Relaxed structures: Fm-3m LaBi(100) on R-3m CdCl2(0001)

3 cells of LaBi(100) on 5 of CdCl2(0001), with [001] along [10-10]; the film is strained by +0.3% and −3.5% in the plane and +0.4% along its normal. The learned potential PET-MAD placed the film on the substrate, for up to three pairs of terminations. DFT then relaxed up to 6 Å on each side of the interface, with the rest of the substrate held and the rest of the film rigid, and the same atoms of each slab alone.

The interface (12 Bi, 20 Cd, 40 Cl and 12 La atoms), relaxed in r2SCAN+rVV10:
84
Lattice="0 6.6513 0 -9.6003 -3.3256 0 0 0 48" pbc="T T F"
Cl -7.683 -2.219 7.195
Cl -5.763 1.106 7.195
Cl -1.923 1.107 7.195
Cl -3.843 4.432 7.195
Cl -0.003 4.432 7.195
Cd -7.682 -0.001 8.639
Cd -3.842 -0.001 8.639
Cd -0.002 -0.001 8.639
Cd -5.762 3.325 8.639
Cd -1.922 3.325 8.639
Cl -5.763 -1.109 10.074
Cl -7.683 2.217 10.074
Cl -3.843 2.217 10.074
Cl -0.003 2.217 10.074
Cl -1.923 5.542 10.074
Cl -7.68 0 13.036
Cl -3.84 0 13.036
Cl 0 0 13.036
Cl -5.76 3.326 13.036
Cl -1.92 3.326 13.036
Cd -5.76 -1.109 14.476
Cd -7.68 2.217 14.476
Cd -3.84 2.217 14.476
Cd 0 2.217 14.476
Cd -1.92 5.543 14.476
Cl -7.68 -2.217 15.915
Cl -5.76 1.109 15.915
Cl -1.92 1.109 15.915
Cl -3.84 4.434 15.915
Cl 0 4.434 15.915
Cl -5.76 -1.109 18.828
Cl -7.68 2.217 18.828
Cl -3.84 2.217 18.828
Cl 0 2.217 18.828
Cl -1.92 5.543 18.828
Cd -7.68 -2.217 20.268
Cd -5.76 1.109 20.268
Cd -1.92 1.109 20.268
Cd -3.84 4.434 20.268
Cd 0 4.434 20.268
Cl -7.68 0 21.707
Cl -3.84 0 21.707
Cl 0 0 21.707
Cl -5.76 3.326 21.707
Cl -1.92 3.326 21.707
Cl -0.003 4.405 24.443
Cl -7.539 -2.235 24.578
Cl -2.065 1.091 24.583
Cl -5.667 1.135 24.783
Cl -3.934 4.462 24.785
Cd -0.002 0.006 25.762
Cd -7.699 0.005 25.938
Cd -1.905 3.331 25.944
Cd -3.819 -0.009 26.301
Cd -5.786 3.317 26.296
Cl 0 2.171 27.272
Cl -7.837 2.198 27.418
Cl -1.766 5.524 27.423
Cl -5.868 -1.07 27.661
Cl -3.74 2.257 27.663
Bi -3.219 -1.04 30.879
Bi -6.409 2.286 30.879
Bi -0.014 2.287 30.877
La -6.408 -1.042 30.976
La -3.22 2.284 30.976
La -0.014 5.61 30.988
La -3.215 -1.044 34.217
La -6.413 2.281 34.217
La -0.014 2.281 34.221
Bi -0.014 5.607 34.243
Bi -6.415 -1.045 34.251
Bi -3.213 2.281 34.251
Bi -3.214 -1.046 37.535
Bi -6.414 2.28 37.535
Bi -0.014 2.28 37.535
La -6.415 -1.044 37.578
La -3.215 2.281 37.578
La -0.014 5.607 37.578
La -3.212 -1.041 40.751
La -6.412 2.285 40.751
La -0.012 2.285 40.751
Bi -6.411 -1.04 40.885
Bi -3.211 2.285 40.885
Bi -0.011 5.611 40.885

The strained slab of Fm-3m LaBi(100) alone (12 Bi and 12 La atoms), relaxed in r2SCAN+rVV10:
24
Lattice="0 6.6513 0 -9.6003 -3.3256 0 0 0 23.04" pbc="T T F"
Bi -3.214 -1.067 6.482
Bi -6.414 2.258 6.482
Bi -0.013 2.258 6.482
La -6.414 -1.067 6.643
La -3.214 2.258 6.643
La -0.013 5.584 6.643
Bi -6.414 -1.069 9.892
La -3.214 -1.069 9.854
La -6.414 2.257 9.854
Bi -3.214 2.257 9.892
La -0.014 2.257 9.854
Bi -0.014 5.582 9.892
La -6.414 -1.07 13.211
Bi -3.214 -1.071 13.167
Bi -6.414 2.255 13.167
La -3.214 2.256 13.211
Bi -0.014 2.255 13.167
La -0.014 5.582 13.211
La -3.212 -1.066 16.383
La -6.412 2.259 16.383
La -0.011 2.259 16.383
Bi -6.411 -1.066 16.518
Bi -3.211 2.26 16.518
Bi -0.011 5.586 16.518
